Relaxed structures from a DFT study of AlHCl adsorbed on Cu(111)

They can include metastable forms and reference structures, such as a clean host or a free molecule. Learned potentials proposed many of the starting structures, and made any amorphous part.

A slab (AlClCu64H), relaxed in rev-vdW-DF2 with the first 32 atoms held:
67
Lattice="10.2041 0 0 -5.102 8.837 0 0 0 22.5" pbc="T T F"
Cu 1.276 0.736 6
Cu 3.826 0.736 6
Cu 6.378 0.736 6
Cu 8.929 0.736 6
Cu 0 2.946 6
Cu 2.551 2.946 6
Cu 5.102 2.946 6
Cu 7.653 2.946 6
Cu -1.276 5.155 6
Cu 1.275 5.155 6
Cu 3.826 5.155 6
Cu 6.378 5.155 6
Cu -2.551 7.364 6
Cu 0 7.364 6
Cu 2.551 7.364 6
Cu 5.102 7.364 6
Cu 0 0 8.083
Cu 2.551 0 8.083
Cu 5.102 0 8.083
Cu 7.653 0 8.083
Cu -1.276 2.209 8.083
Cu 1.275 2.209 8.083
Cu 3.826 2.209 8.083
Cu 6.378 2.209 8.083
Cu -2.551 4.418 8.083
Cu 0 4.418 8.083
Cu 2.551 4.418 8.083
Cu 5.102 4.418 8.083
Cu -3.827 6.628 8.083
Cu -1.276 6.628 8.083
Cu 1.276 6.628 8.083
Cu 3.826 6.628 8.083
Cu 7.615 1.491 10.148
Cu 3.792 3.704 10.149
Cu -0.036 5.914 10.148
Cu 2.518 5.916 10.13
Cu 3.789 8.116 10.131
Cu -0.033 1.488 10.152
Cu 2.516 1.492 10.153
Cu 5.065 1.493 10.152
Cu -1.31 3.702 10.152
Cu 1.245 3.702 10.152
Cu 6.34 3.714 10.171
Cu -2.598 5.908 10.171
Cu 5.087 5.9 10.151
Cu -3.864 8.119 10.15
Cu -1.312 8.122 10.152
Cu 1.246 8.117 10.157
Cu 1.231 0.767 12.222
Cu 3.78 0.762 12.222
Cu 6.332 0.757 12.213
Cu 8.884 0.762 12.21
Cu 7.63 2.94 12.204
Cu -0.031 2.963 12.218
Cu 2.502 2.967 12.222
Cu 5.039 2.96 12.213
Cu -1.282 5.177 12.204
Cu 1.23 5.179 12.21
Cu 3.737 5.177 12.191
Cu -2.595 7.411 12.212
Cu -0.041 7.392 12.213
Cu 2.511 7.386 12.237
Cu 5.038 7.427 12.195
Cu 6.402 5.141 12.295
H 6.577 5.038 13.906
Al 5.018 5.929 14.106
Cl 4.665 6.117 16.168

A slab (AlClCu64H), relaxed in rev-vdW-DF2 with the first 32 atoms held:
67
Lattice="10.2041 0 0 -5.102 8.837 0 0 0 22.5" pbc="T T F"
Cu 1.276 0.736 6
Cu 3.826 0.736 6
Cu 6.378 0.736 6
Cu 8.929 0.736 6
Cu 0 2.946 6
Cu 2.551 2.946 6
Cu 5.102 2.946 6
Cu 7.653 2.946 6
Cu -1.276 5.155 6
Cu 1.275 5.155 6
Cu 3.826 5.155 6
Cu 6.378 5.155 6
Cu -2.551 7.364 6
Cu 0 7.364 6
Cu 2.551 7.364 6
Cu 5.102 7.364 6
Cu 0 0 8.083
Cu 2.551 0 8.083
Cu 5.102 0 8.083
Cu 7.653 0 8.083
Cu -1.276 2.209 8.083
Cu 1.275 2.209 8.083
Cu 3.826 2.209 8.083
Cu 6.378 2.209 8.083
Cu -2.551 4.418 8.083
Cu 0 4.418 8.083
Cu 2.551 4.418 8.083
Cu 5.102 4.418 8.083
Cu -3.827 6.628 8.083
Cu -1.276 6.628 8.083
Cu 1.276 6.628 8.083
Cu 3.826 6.628 8.083
Cu -0.029 1.492 10.139
Cu 2.519 1.496 10.123
Cu 5.071 1.5 10.141
Cu -1.309 3.701 10.148
Cu 6.346 3.704 10.147
Cu 3.797 8.123 10.148
Cu 7.619 1.491 10.15
Cu 1.247 3.696 10.16
Cu 3.79 3.696 10.165
Cu -2.587 5.919 10.162
Cu -0.033 5.916 10.156
Cu 2.52 5.913 10.153
Cu 5.07 5.911 10.159
Cu -3.846 8.113 10.167
Cu -1.325 8.113 10.165
Cu 1.24 8.123 10.15
Cu 1.215 0.799 12.202
Cu 3.807 0.807 12.182
Cu 6.34 0.766 12.214
Cu 8.888 0.765 12.211
Cu -0.046 2.974 12.218
Cu 2.509 2.972 12.243
Cu 5.067 2.98 12.219
Cu 7.611 2.965 12.212
Cu -1.301 5.153 12.205
Cu 1.241 5.18 12.216
Cu 3.778 5.18 12.221
Cu 6.318 5.155 12.21
Cu -0.026 7.4 12.218
Cu 2.509 7.391 12.214
Cu 5.039 7.393 12.215
Cu -2.593 7.318 12.289
H -2.635 7.103 13.896
Al 2.545 0.059 14.107
Cl 2.592 0.456 16.17

A slab (AlClCu64H), relaxed in rev-vdW-DF2 with the first 32 atoms held:
67
Lattice="10.2041 0 0 -5.102 8.837 0 0 0 22.5" pbc="T T F"
Cu 1.276 0.736 6
Cu 3.826 0.736 6
Cu 6.378 0.736 6
Cu 8.929 0.736 6
Cu 0 2.946 6
Cu 2.551 2.946 6
Cu 5.102 2.946 6
Cu 7.653 2.946 6
Cu -1.276 5.155 6
Cu 1.275 5.155 6
Cu 3.826 5.155 6
Cu 6.378 5.155 6
Cu -2.551 7.364 6
Cu 0 7.364 6
Cu 2.551 7.364 6
Cu 5.102 7.364 6
Cu 0 0 8.083
Cu 2.551 0 8.083
Cu 5.102 0 8.083
Cu 7.653 0 8.083
Cu -1.276 2.209 8.083
Cu 1.275 2.209 8.083
Cu 3.826 2.209 8.083
Cu 6.378 2.209 8.083
Cu -2.551 4.418 8.083
Cu 0 4.418 8.083
Cu 2.551 4.418 8.083
Cu 5.102 4.418 8.083
Cu -3.827 6.628 8.083
Cu -1.276 6.628 8.083
Cu 1.276 6.628 8.083
Cu 3.826 6.628 8.083
Cu 2.519 1.491 10.149
Cu 5.071 1.494 10.149
Cu -1.31 3.692 10.137
Cu -2.582 5.91 10.104
Cu -3.863 8.123 10.133
Cu -0.035 1.491 10.152
Cu 7.618 1.494 10.153
Cu 1.243 3.701 10.15
Cu 3.797 3.702 10.151
Cu 6.349 3.712 10.165
Cu -0.036 5.925 10.172
Cu 2.521 5.912 10.15
Cu 5.083 5.91 10.162
Cu -1.3 8.113 10.172
Cu 1.226 8.114 10.18
Cu 3.795 8.118 10.153
Cu 1.236 0.762 12.209
Cu 3.785 0.782 12.203
Cu 6.339 0.774 12.209
Cu 8.889 0.76 12.213
Cu -0.037 2.966 12.21
Cu 2.516 2.971 12.218
Cu 5.068 2.98 12.216
Cu 7.616 2.964 12.236
Cu -1.335 5.142 12.17
Cu 1.251 5.164 12.198
Cu 3.803 5.178 12.211
Cu -2.632 7.394 12.171
Cu 2.524 7.386 12.206
Cu 5.061 7.394 12.237
Cu 6.363 5.192 12.262
Cu -0.038 7.389 12.323
Al -2.337 6.081 14.258
Cl -0.437 7.151 14.799
H -3.059 5.659 15.607

A slab (AlClCu64H), relaxed in rev-vdW-DF2 with the first 32 atoms held:
67
Lattice="10.2041 0 0 -5.102 8.837 0 0 0 22.5" pbc="T T F"
Cu 1.276 0.736 6
Cu 3.826 0.736 6
Cu 6.378 0.736 6
Cu 8.929 0.736 6
Cu 0 2.946 6
Cu 2.551 2.946 6
Cu 5.102 2.946 6
Cu 7.653 2.946 6
Cu -1.276 5.155 6
Cu 1.275 5.155 6
Cu 3.826 5.155 6
Cu 6.378 5.155 6
Cu -2.551 7.364 6
Cu 0 7.364 6
Cu 2.551 7.364 6
Cu 5.102 7.364 6
Cu 0 0 8.083
Cu 2.551 0 8.083
Cu 5.102 0 8.083
Cu 7.653 0 8.083
Cu -1.276 2.209 8.083
Cu 1.275 2.209 8.083
Cu 3.826 2.209 8.083
Cu 6.378 2.209 8.083
Cu -2.551 4.418 8.083
Cu 0 4.418 8.083
Cu 2.551 4.418 8.083
Cu 5.102 4.418 8.083
Cu -3.827 6.628 8.083
Cu -1.276 6.628 8.083
Cu 1.276 6.628 8.083
Cu 3.826 6.628 8.083
Cu -0.036 1.497 10.148
Cu 7.62 1.497 10.143
Cu -2.583 5.898 10.125
Cu -0.032 5.901 10.122
Cu -3.857 8.119 10.143
Cu 1.241 8.121 10.144
Cu 2.531 1.481 10.181
Cu 5.057 1.484 10.18
Cu -1.31 3.717 10.166
Cu 1.242 3.7 10.154
Cu 3.794 3.699 10.153
Cu 6.344 3.7 10.154
Cu 2.516 5.912 10.156
Cu 5.071 5.91 10.156
Cu -1.307 8.132 10.15
Cu 3.793 8.123 10.152
Cu 1.213 0.757 12.198
Cu 6.359 0.762 12.203
Cu 8.886 0.766 12.217
Cu -0.047 2.98 12.213
Cu 2.507 2.98 12.207
Cu 5.067 2.978 12.211
Cu 7.617 2.977 12.215
Cu 1.236 5.177 12.23
Cu 3.786 5.178 12.214
Cu 6.335 5.175 12.228
Cu -2.621 7.354 12.174
Cu -0.006 7.357 12.172
Cu 2.516 7.388 12.216
Cu 5.055 7.387 12.215
Cu 3.787 0.753 12.32
Cu -1.318 5.209 12.26
Al -1.299 6.997 14.253
Cl 3.769 0.331 14.809
H -1.301 6.139 15.588

A slab (AlClCu64H), relaxed in rev-vdW-DF2 with the first 32 atoms held:
67
Lattice="10.2041 0 0 -5.102 8.837 0 0 0 22.5" pbc="T T F"
Cu 1.276 0.736 6
Cu 3.826 0.736 6
Cu 6.378 0.736 6
Cu 8.929 0.736 6
Cu 0 2.946 6
Cu 2.551 2.946 6
Cu 5.102 2.946 6
Cu 7.653 2.946 6
Cu -1.276 5.155 6
Cu 1.275 5.155 6
Cu 3.826 5.155 6
Cu 6.378 5.155 6
Cu -2.551 7.364 6
Cu 0 7.364 6
Cu 2.551 7.364 6
Cu 5.102 7.364 6
Cu 0 0 8.083
Cu 2.551 0 8.083
Cu 5.102 0 8.083
Cu 7.653 0 8.083
Cu -1.276 2.209 8.083
Cu 1.275 2.209 8.083
Cu 3.826 2.209 8.083
Cu 6.378 2.209 8.083
Cu -2.551 4.418 8.083
Cu 0 4.418 8.083
Cu 2.551 4.418 8.083
Cu 5.102 4.418 8.083
Cu -3.827 6.628 8.083
Cu -1.276 6.628 8.083
Cu 1.276 6.628 8.083
Cu 3.826 6.628 8.083
Cu 2.511 1.495 10.122
Cu 5.067 1.494 10.143
Cu 7.624 1.491 10.15
Cu -1.306 3.698 10.149
Cu 6.345 3.701 10.148
Cu -2.587 5.91 10.143
Cu -3.866 8.123 10.122
Cu -1.298 8.114 10.148
Cu -0.019 1.484 10.166
Cu 1.243 3.701 10.153
Cu 3.794 3.7 10.151
Cu -0.037 5.928 10.184
Cu 2.519 5.91 10.152
Cu 5.07 5.91 10.151
Cu 1.225 8.114 10.184
Cu 3.794 8.119 10.153
Cu 3.777 0.802 12.171
Cu 6.344 0.779 12.201
Cu 8.899 0.758 12.214
Cu -0.034 2.96 12.213
Cu 2.513 2.971 12.221
Cu 5.064 2.977 12.218
Cu 7.615 2.967 12.216
Cu -1.33 5.162 12.2
Cu 1.244 5.167 12.206
Cu 3.789 5.176 12.219
Cu 6.33 5.172 12.217
Cu -2.633 7.374 12.171
Cu 2.524 7.385 12.206
Cu 5.061 7.385 12.221
Cu 1.266 0.741 12.258
Cu -0.046 7.39 12.329
Al -2.227 8.65 14.251
Cl -0.361 7.557 14.83
H 2.122 0.254 15.577
